Relaxed surfaces of Ce7Y2Pa2Pt2O24 (Imm2)

Miller indices refer to the conventional cell with roughly a = 5.5 Å, b = 16.5 Å, c = 10.9 Å. A slab's termination, or an adsorbate's site, needn't be the most stable one. Unless it was free, the lattice is the bulk crystal's, which may come from another functional.

A (132) slab (21 Ce, 72 O, 6 Pa, 6 Pt and 6 Y atoms), relaxed in r2SCAN with the first 37 atoms held:
111
Lattice="10.2567 0 0 -2.8648 15.1336 0 0 0 23.6444" pbc="T T F"
O 6.973 13.127 6.522
O 2.317 0.278 6.597
O 7.546 9.158 6.633
Pt 7.136 11.122 6.601
O 8.75 1.676 6.729
O 5.172 2.949 6.722
O 1.496 4.25 6.74
O 8.109 5.485 6.739
O 4.293 6.758 6.702
O 0.907 8.009 6.69
O 3.542 10.337 6.677
O 0.094 11.93 6.674
O 3.069 14.372 6.727
Pa -1.213 13.528 7.343
Ce 4.502 0.838 7.455
Y 0.746 2.176 7.471
Ce 7.359 3.329 7.495
Ce 3.696 4.628 7.463
Ce 0.046 5.811 7.514
Ce 6.714 7.124 7.484
Pa 2.929 8.337 7.514
Ce -0.577 9.615 7.478
Y 2.231 12.227 7.523
Ce 5.203 14.774 7.471
O -2.784 15.119 8.128
O 5.895 5.085 8.231
O 5.128 8.719 8.237
Pt 4.814 10.687 8.203
O -2.045 11.391 8.182
O 6.63 1.271 8.268
O 2.992 2.525 8.269
O -0.702 3.773 8.289
O 2.232 6.34 8.268
O -1.363 7.559 8.259
O 1.468 10.048 8.296
O 4.416 12.641 8.319
O 0.843 13.896 8.272
O -1.347 13.378 9.712
Pt 1.117 0.203 9.806
O 4.4 0.902 9.819
O 0.828 2.174 9.771
O 7.343 3.39 9.809
O 3.699 4.576 9.774
O 0.04 5.847 9.801
O 6.67 7.158 9.773
O 2.959 8.395 9.777
O -0.706 9.684 9.786
O 2.271 12.194 9.843
O 5.094 14.655 9.803
O 5.904 10.985 9.871
Pa 3.03 2.56 10.53
Y 6.551 1.302 10.586
Ce -0.717 3.791 10.603
Ce 5.918 5.047 10.598
Y 2.223 6.317 10.574
Ce -1.4 7.551 10.595
Ce 5.182 8.806 10.61
Ce 1.501 10.052 10.623
Ce -2.141 11.339 10.593
Ce 0.831 13.859 10.598
Pa 4.361 12.594 10.65
O 1.519 4.141 11.347
O 2.266 0.497 11.419
O 5.095 2.949 11.372
O 8.116 5.478 11.373
O 4.483 6.763 11.4
O 0.745 7.971 11.398
O 7.373 9.284 11.367
O 3.699 10.557 11.384
O 0.062 11.742 11.394
O 6.577 12.952 11.419
O 2.956 14.219 11.39
Pt 6.267 14.921 11.401
O 8.727 1.744 11.505
O 6.532 1.224 12.95
O 2.964 2.465 12.933
O 5.911 5.074 12.904
O 2.312 6.388 12.931
O 8.773 7.619 12.909
O 5.193 8.847 12.873
O 1.521 10.027 12.947
O -2.141 11.367 12.899
O 4.416 12.616 12.902
O 0.73 13.87 12.904
Pt 2.596 4.421 13.036
O 10.187 0 13.062
O 9.328 3.746 13.059
Y 7.999 5.611 13.642
Ce 2.169 0.37 13.748
Ce 5.158 2.924 13.74
Pa 4.484 6.824 13.688
Ce 0.733 7.944 13.702
Ce 7.389 9.295 13.686
Y 3.691 10.5 13.657
Ce 0.076 11.736 13.707
Ce 2.897 14.253 13.734
Pa 8.589 1.609 13.833
Ce 6.641 12.95 13.791
O 2.186 12.227 14.445
O 4.308 0.752 14.496
O -0.085 6.009 14.537
O 6.493 7.209 14.47
O 3.16 8.312 14.478
O -0.707 9.688 14.459
O 5.98 10.984 14.472
O -1.416 13.456 14.489
O 0.378 2.011 14.643
O 7.189 3.111 14.601
Pt 0.239 4.037 14.576
O 3.869 4.764 14.566
O 5.103 14.797 14.585

A (132) slab with H2O added as an adsorbate (21 Ce, 2 H, 73 O, 6 Pa, 6 Pt and 6 Y atoms), relaxed in r2SCAN with the first 37 atoms held:
114
Lattice="10.2567 0 0 -2.8648 15.1336 0 0 0 23.6444" pbc="T T F"
O 0.387 2.007 6.522
O 7.204 3.137 6.577
Pt 0.244 4.033 6.583
O 3.838 4.749 6.602
O -0.089 6 6.607
O 5.108 14.804 6.569
O 4.303 0.767 6.661
O 6.481 7.191 6.683
O 3.127 8.306 6.681
O -0.724 9.679 6.685
O 5.973 10.984 6.679
O 2.18 12.236 6.689
O -1.419 13.446 6.664
Pa 8.593 1.611 7.332
Ce 2.167 0.375 7.414
Ce 5.157 2.93 7.431
Ce 0.732 7.939 7.443
Ce 0.067 11.743 7.427
Ce 6.637 12.946 7.366
Ce 2.895 14.26 7.408
Y 7.985 5.581 7.501
Pa 4.467 6.808 7.47
Ce 7.382 9.278 7.453
Y 3.678 10.499 7.487
O 9.349 3.742 8.114
O 7.332 15.132 8.094
O 6.535 1.229 8.197
O 2.959 2.463 8.249
Pt 2.582 4.42 8.151
O 5.894 5.062 8.239
O 2.293 6.383 8.228
O 8.772 7.597 8.233
O 1.502 10.051 8.193
O -2.149 11.358 8.248
O 4.404 12.616 8.242
O 0.734 13.87 8.233
O 5.178 8.84 8.26
O 2.259 0.485 9.73
O 8.718 1.74 9.654
O 6.568 12.947 9.739
Pt 6.263 14.918 9.75
O 5.095 2.948 9.782
O 1.502 4.14 9.827
O 8.095 5.471 9.775
O 4.477 6.757 9.751
O 0.74 7.978 9.751
O 7.372 9.275 9.787
O 3.687 10.55 9.757
O 0.053 11.745 9.762
O 2.949 14.22 9.757
Ce 9.528 3.788 10.545
Ce 5.175 8.806 10.539
Ce 1.5 10.052 10.528
Pa 4.353 12.594 10.493
Ce 0.821 13.851 10.546
Y 6.538 1.296 10.56
Pa 3.017 2.552 10.623
Ce 5.904 5.048 10.559
Y 2.211 6.314 10.576
Ce -1.404 7.549 10.55
Ce -2.135 11.333 10.579
Pt 1.108 0.194 11.34
O 4.387 0.899 11.325
O 7.326 3.394 11.346
O 0.027 5.842 11.342
O 5.879 10.971 11.268
O 2.269 12.189 11.304
O 5.082 14.658 11.341
O 0.806 2.164 11.378
O 3.688 4.566 11.378
O 6.672 7.166 11.386
O 2.952 8.383 11.372
O -0.687 9.684 11.379
O -1.36 13.373 11.438
O 4.426 12.649 12.835
O 6.604 1.279 12.87
O 2.969 2.512 12.872
O 9.531 3.769 12.861
O 5.856 5.1 12.913
O 2.222 6.324 12.867
O -1.333 7.55 12.9
O 5.107 8.72 12.925
O 1.52 10.034 12.899
Pt 4.805 10.694 12.943
O 0.837 13.894 12.861
O -2.004 11.386 13.001
O -2.791 15.098 13.012
Ce 7.333 3.336 13.635
Ce 0.043 5.8 13.627
Pa 2.918 8.309 13.637
Y 2.23 12.246 13.62
Ce 4.479 0.832 13.682
Y 0.72 2.164 13.67
Ce 3.671 4.611 13.687
Ce 6.729 7.135 13.674
Ce -0.587 9.64 13.692
Ce 5.196 14.784 13.67
Pa -1.236 13.498 13.814
O 8.736 1.668 14.409
O 5.143 2.953 14.421
O 1.486 4.235 14.407
O 8.087 5.483 14.406
O 3.055 14.37 14.424
O 4.235 6.787 14.47
O 0.934 7.993 14.475
O 7.537 9.143 14.485
O 0.11 11.93 14.493
O 2.306 0.251 14.55
O 3.647 10.407 14.587
Pt 7.089 11.117 14.575
O 6.954 13.139 14.662
H 4.764 10.654 15.535
O 5.658 10.867 16.063
H 5.543 11.732 16.474

A (132) slab with H2O added as an adsorbate (21 Ce, 2 H, 73 O, 6 Pa, 6 Pt and 6 Y atoms), relaxed in r2SCAN with the first 37 atoms held:
114
Lattice="10.2567 0 0 -2.8648 15.1336 0 0 0 23.6444" pbc="T T F"
O 6.973 13.127 6.522
O 2.317 0.278 6.597
O 7.546 9.158 6.633
Pt 7.136 11.122 6.601
O 8.75 1.676 6.729
O 5.172 2.949 6.722
O 1.496 4.25 6.74
O 8.109 5.485 6.739
O 4.293 6.758 6.702
O 0.907 8.009 6.69
O 3.542 10.337 6.677
O 0.094 11.93 6.674
O 3.069 14.372 6.727
Pa -1.213 13.528 7.343
Ce 4.502 0.838 7.455
Y 0.746 2.176 7.471
Ce 7.359 3.329 7.495
Ce 3.696 4.628 7.463
Ce 0.046 5.811 7.514
Ce 6.714 7.124 7.484
Pa 2.929 8.337 7.514
Ce -0.577 9.615 7.478
Y 2.231 12.227 7.523
Ce 5.203 14.774 7.471
O -2.784 15.119 8.128
O 5.895 5.085 8.231
O 5.128 8.719 8.237
Pt 4.814 10.687 8.203
O -2.045 11.391 8.182
O 6.63 1.271 8.268
O 2.992 2.525 8.269
O -0.702 3.773 8.289
O 2.232 6.34 8.268
O -1.363 7.559 8.259
O 1.468 10.048 8.296
O 4.416 12.641 8.319
O 0.843 13.896 8.272
O -1.344 13.378 9.713
Pt 1.123 0.205 9.804
O 4.404 0.902 9.816
O 0.835 2.177 9.777
O 7.336 3.393 9.812
O 3.716 4.58 9.769
O 0.025 5.847 9.818
O 6.664 7.162 9.77
O 2.959 8.397 9.778
O -0.704 9.686 9.789
O 2.271 12.193 9.842
O 5.094 14.646 9.795
O 5.907 10.984 9.867
Pa 3.035 2.556 10.522
Y 6.56 1.3 10.573
Ce 9.523 3.787 10.632
Ce 5.904 5.046 10.603
Y 2.219 6.325 10.577
Ce -1.41 7.547 10.598
Ce 5.188 8.817 10.599
Ce 1.5 10.051 10.629
Ce -2.135 11.34 10.594
Pa 4.362 12.591 10.645
Ce 0.834 13.861 10.603
O 1.56 4.158 11.323
O 2.274 0.497 11.415
O 5.108 2.942 11.374
O 8.059 5.478 11.389
O 4.485 6.779 11.404
O 0.737 7.967 11.4
O 7.378 9.286 11.367
O 3.699 10.564 11.384
O 0.07 11.747 11.399
O 6.58 12.937 11.418
O 2.962 14.219 11.387
Pt 6.275 14.905 11.384
O 8.74 1.722 11.472
O 6.556 1.225 12.925
O 2.966 2.464 12.924
O 2.315 6.394 12.948
O 8.766 7.6 12.909
O 5.195 8.867 12.862
O -2.125 11.371 12.902
O 4.42 12.622 12.904
O 0.742 13.877 12.914
O 9.326 3.728 13.014
Pt 2.581 4.418 13.018
O 5.821 5.077 12.986
O 1.522 10.023 12.954
O 7.345 15.129 13.03
Ce 5.18 2.838 13.717
Y 7.993 5.548 13.652
Pa 4.493 6.881 13.673
Ce 0.687 7.917 13.703
Ce 7.399 9.3 13.689
Y 3.693 10.521 13.659
Ce 0.089 11.743 13.706
Ce 2.93 14.255 13.725
Ce 2.147 0.384 13.752
Pa 8.644 1.648 13.802
Ce 6.651 12.962 13.793
O 2.199 12.228 14.446
O 4.367 0.788 14.477
O 6.48 7.231 14.466
O 3.21 8.32 14.499
O -0.717 9.672 14.46
O 5.987 10.993 14.47
O -1.414 13.465 14.491
O 0.438 1.979 14.607
O 7.194 3.127 14.567
Pt 0.268 4.02 14.623
O -0.115 6.003 14.551
O 5.136 14.817 14.558
O 3.688 4.71 14.726
H 2.93 4.585 15.413
O 1.574 4.282 16.116
H 1.272 5.06 16.598

A (132) slab with H2O added as an adsorbate (21 Ce, 2 H, 73 O, 6 Pa, 6 Pt and 6 Y atoms), relaxed in r2SCAN with the first 37 atoms held:
114
Lattice="10.2567 0 0 -2.8648 15.1336 0 0 0 23.6444" pbc="T T F"
O 6.973 13.127 6.522
O 2.317 0.278 6.597
O 7.546 9.158 6.633
Pt 7.136 11.122 6.601
O 8.75 1.676 6.729
O 5.172 2.949 6.722
O 1.496 4.25 6.74
O 8.109 5.485 6.739
O 4.293 6.758 6.702
O 0.907 8.009 6.69
O 3.542 10.337 6.677
O 0.094 11.93 6.674
O 3.069 14.372 6.727
Pa -1.213 13.528 7.343
Ce 4.502 0.838 7.455
Y 0.746 2.176 7.471
Ce 7.359 3.329 7.495
Ce 3.696 4.628 7.463
Ce 0.046 5.811 7.514
Ce 6.714 7.124 7.484
Pa 2.929 8.337 7.514
Ce -0.577 9.615 7.478
Y 2.231 12.227 7.523
Ce 5.203 14.774 7.471
O -2.784 15.119 8.128
O 5.895 5.085 8.231
O 5.128 8.719 8.237
Pt 4.814 10.687 8.203
O -2.045 11.391 8.182
O 6.63 1.271 8.268
O 2.992 2.525 8.269
O -0.702 3.773 8.289
O 2.232 6.34 8.268
O -1.363 7.559 8.259
O 1.468 10.048 8.296
O 4.416 12.641 8.319
O 0.843 13.896 8.272
O -1.345 13.376 9.714
Pt 1.119 0.202 9.805
O 4.402 0.901 9.818
O 0.828 2.172 9.773
O 7.342 3.391 9.811
O 3.711 4.579 9.766
O 0.029 5.85 9.81
O 6.668 7.16 9.772
O 2.961 8.396 9.779
O -0.707 9.687 9.787
O 2.271 12.194 9.844
O 5.093 14.65 9.8
O 5.905 10.983 9.87
Pa 3.033 2.559 10.523
Y 6.555 1.303 10.581
Ce 9.531 3.788 10.624
Ce 5.911 5.044 10.601
Y 2.222 6.321 10.57
Ce -1.406 7.547 10.595
Ce 5.184 8.809 10.607
Ce 1.5 10.053 10.626
Ce -2.139 11.339 10.594
Pa 4.361 12.593 10.649
Ce 0.832 13.861 10.601
O 1.537 4.15 11.316
O 2.269 0.496 11.417
O 5.104 2.949 11.37
O 8.089 5.475 11.384
O 4.49 6.766 11.401
O 0.738 7.973 11.393
O 7.374 9.281 11.372
O 3.7 10.561 11.386
O 0.067 11.744 11.4
O 6.577 12.945 11.419
O 2.96 14.22 11.391
Pt 6.269 14.914 11.393
O 8.735 1.734 11.493
O 6.54 1.232 12.939
O 2.967 2.47 12.919
O 2.313 6.397 12.926
O 8.773 7.603 12.912
O 5.188 8.851 12.871
O -2.136 11.369 12.9
O 4.418 12.618 12.907
O 0.737 13.877 12.91
Pt 2.599 4.427 12.999
O 5.87 5.072 12.951
O 1.525 10.021 12.953
O 7.331 15.128 13.047
O 9.321 3.736 13.061
Y 8.002 5.575 13.65
Ce 2.154 0.382 13.747
Ce 5.161 2.891 13.733
Pa 4.486 6.838 13.684
Ce 0.708 7.936 13.694
Ce 7.39 9.294 13.689
Y 3.693 10.51 13.659
Ce 0.082 11.743 13.708
Ce 2.912 14.261 13.73
Pa 8.615 1.636 13.821
Ce 6.647 12.954 13.792
O 2.189 12.229 14.447
O 4.33 0.78 14.487
O 6.486 7.215 14.473
O 3.183 8.299 14.503
O -0.714 9.68 14.459
O 5.982 10.984 14.473
O -1.416 13.457 14.49
O 0.424 1.987 14.615
O 7.185 3.114 14.6
Pt 0.284 4.025 14.602
O 3.749 4.743 14.648
O -0.079 6.013 14.568
O 5.115 14.815 14.573
H 2.58 4.531 15.602
O 1.681 4.365 16.108
H 1.42 5.221 16.474

A (132) slab with H2O added as an adsorbate (21 Ce, 2 H, 73 O, 6 Pa, 6 Pt and 6 Y atoms), relaxed in r2SCAN with the first 37 atoms held:
114
Lattice="10.2567 0 0 -2.8648 15.1336 0 0 0 23.6444" pbc="T T F"
O 0.387 2.007 6.522
O 7.204 3.137 6.577
Pt 0.244 4.033 6.583
O 3.838 4.749 6.602
O -0.089 6 6.607
O 5.108 14.804 6.569
O 4.303 0.767 6.661
O 6.481 7.191 6.683
O 3.127 8.306 6.681
O -0.724 9.679 6.685
O 5.973 10.984 6.679
O 2.18 12.236 6.689
O -1.419 13.446 6.664
Pa 8.593 1.611 7.332
Ce 2.167 0.375 7.414
Ce 5.157 2.93 7.431
Ce 0.732 7.939 7.443
Ce 0.067 11.743 7.427
Ce 6.637 12.946 7.366
Ce 2.895 14.26 7.408
Y 7.985 5.581 7.501
Pa 4.467 6.808 7.47
Ce 7.382 9.278 7.453
Y 3.678 10.499 7.487
O 9.349 3.742 8.114
O 7.332 15.132 8.094
O 6.535 1.229 8.197
O 2.959 2.463 8.249
Pt 2.582 4.42 8.151
O 5.894 5.062 8.239
O 2.293 6.383 8.228
O 8.772 7.597 8.233
O 1.502 10.051 8.193
O -2.149 11.358 8.248
O 4.404 12.616 8.242
O 0.734 13.87 8.233
O 5.178 8.84 8.26
O 2.226 0.474 9.744
O 8.722 1.741 9.655
O 4.477 6.749 9.747
O 0.741 7.983 9.746
O 6.58 12.95 9.739
O 5.086 2.947 9.784
O 1.499 4.137 9.825
O 8.096 5.469 9.77
O 7.367 9.276 9.773
O 3.708 10.556 9.757
O 0.051 11.755 9.758
O 2.961 14.224 9.768
Pt 6.283 14.923 9.762
Ce 9.527 3.797 10.541
Ce 5.899 5.042 10.55
Ce -1.412 7.551 10.542
Ce 5.181 8.805 10.538
Ce 1.501 10.049 10.517
Pa 4.365 12.592 10.497
Ce 0.822 13.852 10.55
Y 6.535 1.297 10.556
Pa 2.997 2.541 10.645
Y 2.212 6.322 10.572
Ce -2.139 11.336 10.559
O 4.371 0.901 11.321
O 7.32 3.39 11.334
O 0.031 5.86 11.331
O 2.98 8.396 11.349
O 5.907 10.978 11.289
O 2.29 12.176 11.298
Pt 1.127 0.208 11.407
O 0.795 2.176 11.39
O 3.663 4.549 11.393
O 6.669 7.158 11.376
O -0.711 9.694 11.361
O 5.119 14.664 11.364
O -1.349 13.375 11.479
O 1.491 10.007 12.835
O 4.444 12.639 12.835
O 0.876 13.866 12.842
O 6.578 1.268 12.852
O 2.94 2.487 12.932
O 9.493 3.833 12.869
O 5.843 5.087 12.892
O 2.23 6.366 12.855
O -1.343 7.563 12.887
O 5.13 8.715 12.924
Pt 4.826 10.684 12.968
O -2.047 11.367 12.995
O 0.212 0.032 13.165
Ce 7.289 3.353 13.628
Ce 0.036 5.86 13.623
Pa 2.931 8.327 13.631
Y 2.265 12.201 13.611
Ce 4.518 0.807 13.689
Y 0.609 2.3 13.72
Ce 3.665 4.622 13.686
Ce 6.705 7.123 13.685
Ce -0.569 9.608 13.682
Ce 5.204 14.78 13.68
Pa -1.174 13.459 13.844
O 8.667 1.699 14.368
O 5.151 2.957 14.436
O 1.465 4.343 14.413
O 8.038 5.522 14.421
O 3.118 14.361 14.417
O 4.269 6.749 14.459
O 0.903 8.002 14.472
O 7.554 9.137 14.544
O 3.542 10.328 14.483
O 0.135 11.848 14.456
Pt 7.147 11.103 14.581
O 6.996 13.107 14.642
O -0.259 15.115 14.809
H 1.882 1.029 15.725
O 1.243 1.78 15.951
H 1.706 2.453 16.456

A (132) slab with H2O added as an adsorbate (21 Ce, 2 H, 73 O, 6 Pa, 6 Pt and 6 Y atoms), relaxed in r2SCAN with the first 37 atoms held:
114
Lattice="10.2567 0 0 -2.8648 15.1336 0 0 0 23.6444" pbc="T T F"
O 6.973 13.127 6.522
O 2.317 0.278 6.597
O 7.546 9.158 6.633
Pt 7.136 11.122 6.601
O 8.75 1.676 6.729
O 5.172 2.949 6.722
O 1.496 4.25 6.74
O 8.109 5.485 6.739
O 4.293 6.758 6.702
O 0.907 8.009 6.69
O 3.542 10.337 6.677
O 0.094 11.93 6.674
O 3.069 14.372 6.727
Pa -1.213 13.528 7.343
Ce 4.502 0.838 7.455
Y 0.746 2.176 7.471
Ce 7.359 3.329 7.495
Ce 3.696 4.628 7.463
Ce 0.046 5.811 7.514
Ce 6.714 7.124 7.484
Pa 2.929 8.337 7.514
Ce -0.577 9.615 7.478
Y 2.231 12.227 7.523
Ce 5.203 14.774 7.471
O -2.784 15.119 8.128
O 5.895 5.085 8.231
O 5.128 8.719 8.237
Pt 4.814 10.687 8.203
O -2.045 11.391 8.182
O 6.63 1.271 8.268
O 2.992 2.525 8.269
O -0.702 3.773 8.289
O 2.232 6.34 8.268
O -1.363 7.559 8.259
O 1.468 10.048 8.296
O 4.416 12.641 8.319
O 0.843 13.896 8.272
O -1.351 13.385 9.709
Pt 1.116 0.211 9.806
O 4.4 0.904 9.819
O 0.828 2.184 9.775
O 7.349 3.393 9.828
O 3.695 4.573 9.784
O 0.051 5.842 9.802
O 6.673 7.16 9.773
O 2.967 8.385 9.779
O -0.705 9.683 9.783
O 2.264 12.192 9.836
O 5.089 14.661 9.798
O 5.903 10.985 9.866
Pa 3.032 2.561 10.53
Y 6.552 1.301 10.587
Ce 9.523 3.796 10.623
Ce 5.936 5.043 10.631
Y 2.222 6.311 10.568
Ce -1.397 7.558 10.591
Ce 5.186 8.806 10.604
Ce 1.501 10.056 10.618
Ce -2.146 11.344 10.585
Pa 4.357 12.591 10.643
Ce 0.825 13.857 10.597
O 2.265 0.505 11.42
O 5.089 2.946 11.384
O 1.518 4.141 11.38
O 8.139 5.511 11.366
O 4.517 6.737 11.413
O 0.758 7.969 11.396
O 7.364 9.298 11.357
O 3.692 10.558 11.369
O 0.054 11.741 11.388
O 6.566 12.95 11.405
O 2.947 14.21 11.385
Pt 6.266 14.92 11.391
O 8.745 1.743 11.513
O 6.533 1.207 12.92
O 2.35 6.392 12.92
O 8.785 7.696 12.92
O 5.17 8.858 12.853
O 1.526 10.034 12.94
O -2.153 11.384 12.893
O 4.407 12.602 12.888
O 0.72 13.863 12.903
O 2.962 2.465 12.954
O 5.969 5.043 12.964
Pt 2.614 4.424 13.056
O 7.322 15.108 13.051
O 9.09 3.729 13.178
Y 3.689 10.501 13.648
Ce 2.144 0.364 13.748
Y 8.032 5.747 13.703
Pa 4.491 6.826 13.686
Ce 0.769 7.961 13.693
Ce 7.376 9.337 13.684
Ce 0.059 11.735 13.714
Ce 2.883 14.223 13.728
Ce 5.137 2.858 13.768
Ce 6.626 12.954 13.787
Pa 8.568 1.549 13.861
O -0.003 6.005 14.42
O 4.305 0.751 14.486
Pt 0.267 4.019 14.482
O 6.47 7.303 14.479
O 3.151 8.313 14.477
O -0.698 9.751 14.477
O 5.965 10.982 14.474
O 2.194 12.234 14.45
O -1.425 13.465 14.501
O 0.385 1.995 14.611
O 3.888 4.765 14.587
O 5.115 14.717 14.573
O 7.073 2.725 14.902
H 7.353 4.04 15.767
O 7.601 4.998 15.943
H 6.869 5.428 16.393

A (132) slab with H2O added as an adsorbate (21 Ce, 2 H, 73 O, 6 Pa, 6 Pt and 6 Y atoms), relaxed in r2SCAN with the first 37 atoms held:
114
Lattice="10.2567 0 0 -2.8648 15.1336 0 0 0 23.6444" pbc="T T F"
O 0.387 2.007 6.522
O 7.204 3.137 6.577
Pt 0.244 4.033 6.583
O 3.838 4.749 6.602
O -0.089 6 6.607
O 5.108 14.804 6.569
O 4.303 0.767 6.661
O 6.481 7.191 6.683
O 3.127 8.306 6.681
O -0.724 9.679 6.685
O 5.973 10.984 6.679
O 2.18 12.236 6.689
O -1.419 13.446 6.664
Pa 8.593 1.611 7.332
Ce 2.167 0.375 7.414
Ce 5.157 2.93 7.431
Ce 0.732 7.939 7.443
Ce 0.067 11.743 7.427
Ce 6.637 12.946 7.366
Ce 2.895 14.26 7.408
Y 7.985 5.581 7.501
Pa 4.467 6.808 7.47
Ce 7.382 9.278 7.453
Y 3.678 10.499 7.487
O 9.349 3.742 8.114
O 7.332 15.132 8.094
O 6.535 1.229 8.197
O 2.959 2.463 8.249
Pt 2.582 4.42 8.151
O 5.894 5.062 8.239
O 2.293 6.383 8.228
O 8.772 7.597 8.233
O 1.502 10.051 8.193
O -2.149 11.358 8.248
O 4.404 12.616 8.242
O 0.734 13.87 8.233
O 5.178 8.84 8.26
O 2.258 0.489 9.724
O 8.719 1.737 9.652
O 4.479 6.757 9.749
O 0.744 7.976 9.748
O 6.56 12.939 9.746
Pt 6.259 14.914 9.748
O 5.096 2.949 9.777
O 1.5 4.138 9.824
O 8.09 5.474 9.777
O 7.373 9.277 9.794
O 3.686 10.549 9.761
O 0.06 11.743 9.763
O 2.948 14.22 9.753
Ce 9.524 3.787 10.545
Ce 5.177 8.803 10.545
Ce 1.506 10.051 10.532
Pa 4.351 12.599 10.493
Ce 0.818 13.854 10.539
Y 6.537 1.298 10.561
Pa 3.017 2.553 10.617
Ce 5.903 5.049 10.562
Y 2.206 6.303 10.563
Ce -1.402 7.549 10.552
Ce -2.127 11.333 10.588
Pt 1.103 0.201 11.33
O 4.386 0.901 11.319
O 7.323 3.394 11.344
O 0.02 5.837 11.336
O 5.861 10.955 11.289
O 2.269 12.194 11.309
O 5.076 14.664 11.338
O 0.805 2.171 11.376
O 3.691 4.56 11.373
O 6.664 7.176 11.392
O 2.954 8.366 11.371
O -0.658 9.679 11.381
O -1.363 13.384 11.415
O 2.213 6.3 12.847
O 4.439 12.666 12.832
O 0.825 13.903 12.849
O 6.602 1.284 12.872
O 2.967 2.51 12.866
O 9.523 3.763 12.861
O 5.859 5.102 12.916
O -1.34 7.547 12.893
O 1.573 10.025 12.933
O 5.093 8.731 12.959
Pt 4.823 10.716 12.971
O -2.001 11.387 12.957
O -2.807 15.099 12.993
Ce 7.33 3.337 13.633
Ce 0.031 5.79 13.627
Pa 2.899 8.255 13.615
Y 2.219 12.299 13.614
Ce 4.466 0.837 13.679
Y 0.722 2.151 13.671
Ce 3.668 4.592 13.687
Ce 6.746 7.15 13.678
Ce -0.589 9.664 13.692
Ce 5.2 14.787 13.675
Pa -1.254 13.492 13.797
O 8.734 1.662 14.411
O 5.132 2.955 14.421
O 1.485 4.224 14.405
O 8.092 5.482 14.405
O 3.03 14.375 14.411
O 2.29 0.264 14.529
O 4.197 6.762 14.463
O 0.935 7.953 14.457
O 7.561 9.145 14.488
O 0.115 11.927 14.467
Pt 7.128 11.12 14.608
O 3.661 10.509 14.655
O 6.978 13.147 14.657
H 4.369 10.624 15.359
O 5.86 10.864 16.117
H 5.883 11.677 16.634

A (132) slab with NH3 added as an adsorbate (21 Ce, 3 H, 1 N, 72 O, 6 Pa, 6 Pt and 6 Y atoms), relaxed in r2SCAN with the first 37 atoms held:
115
Lattice="10.2567 0 0 -2.8648 15.1336 0 0 0 23.6444" pbc="T T F"
O 0.387 2.007 6.522
O 7.204 3.137 6.577
Pt 0.244 4.033 6.583
O 3.838 4.749 6.602
O -0.089 6 6.607
O 5.108 14.804 6.569
O 4.303 0.767 6.661
O 6.481 7.191 6.683
O 3.127 8.306 6.681
O -0.724 9.679 6.685
O 5.973 10.984 6.679
O 2.18 12.236 6.689
O -1.419 13.446 6.664
Pa 8.593 1.611 7.332
Ce 2.167 0.375 7.414
Ce 5.157 2.93 7.431
Ce 0.732 7.939 7.443
Ce 0.067 11.743 7.427
Ce 6.637 12.946 7.366
Ce 2.895 14.26 7.408
Y 7.985 5.581 7.501
Pa 4.467 6.808 7.47
Ce 7.382 9.278 7.453
Y 3.678 10.499 7.487
O 9.349 3.742 8.114
O 7.332 15.132 8.094
O 6.535 1.229 8.197
O 2.959 2.463 8.249
Pt 2.582 4.42 8.151
O 5.894 5.062 8.239
O 2.293 6.383 8.228
O 8.772 7.597 8.233
O 1.502 10.051 8.193
O -2.149 11.358 8.248
O 4.404 12.616 8.242
O 0.734 13.87 8.233
O 5.178 8.84 8.26
O 2.259 0.491 9.725
O 8.718 1.738 9.653
O 4.479 6.756 9.75
O 0.746 7.975 9.748
O 6.56 12.939 9.746
Pt 6.259 14.915 9.748
O 5.095 2.948 9.779
O 1.5 4.14 9.825
O 8.091 5.473 9.777
O 7.373 9.275 9.794
O 3.687 10.547 9.761
O 0.061 11.743 9.766
O 2.948 14.221 9.754
Ce 9.524 3.788 10.546
Ce 5.178 8.804 10.544
Ce 1.506 10.052 10.531
Pa 4.351 12.597 10.494
Ce 0.818 13.853 10.541
Y 6.536 1.297 10.562
Pa 3.016 2.554 10.619
Ce 5.903 5.049 10.561
Y 2.208 6.305 10.565
Ce -1.4 7.551 10.552
Ce -2.127 11.334 10.59
Pt 1.102 0.205 11.329
O 4.385 0.899 11.324
O 7.322 3.393 11.345
O 0.02 5.841 11.342
O 5.862 10.953 11.287
O 2.273 12.193 11.309
O 5.077 14.664 11.338
O 0.803 2.175 11.378
O 3.691 4.561 11.376
O 6.666 7.173 11.391
O 2.957 8.367 11.374
O -0.657 9.674 11.377
O -1.365 13.39 11.411
O 4.441 12.663 12.832
O 6.603 1.283 12.874
O 2.965 2.511 12.869
O 9.522 3.767 12.864
O 5.859 5.103 12.919
O 2.217 6.306 12.851
O -1.347 7.555 12.898
O 1.566 10.027 12.927
O -1.991 11.388 12.943
O 0.82 13.891 12.851
O 5.102 8.73 12.959
Pt 4.826 10.714 12.972
O -2.808 15.101 12.992
Ce 7.329 3.334 13.633
Ce 0.033 5.793 13.628
Pa 2.901 8.264 13.619
Y 2.224 12.288 13.618
Ce 4.46 0.828 13.682
Y 0.722 2.152 13.672
Ce 3.669 4.594 13.689
Ce 6.75 7.146 13.673
Ce -0.591 9.675 13.696
Ce 5.201 14.786 13.672
Pa -1.261 13.48 13.793
O 8.734 1.663 14.412
O 5.131 2.956 14.424
O 1.483 4.228 14.408
O 8.092 5.485 14.41
O 3.024 14.372 14.411
O 2.291 0.256 14.528
O 4.198 6.769 14.475
O 0.937 7.962 14.462
O 7.567 9.139 14.542
O 0.113 11.91 14.471
Pt 7.122 11.117 14.635
O 3.668 10.504 14.656
O 6.972 13.15 14.652
H 4.406 10.63 15.38
N 5.84 10.874 16.153
H 6.126 10.083 16.722
H 5.872 11.691 16.756
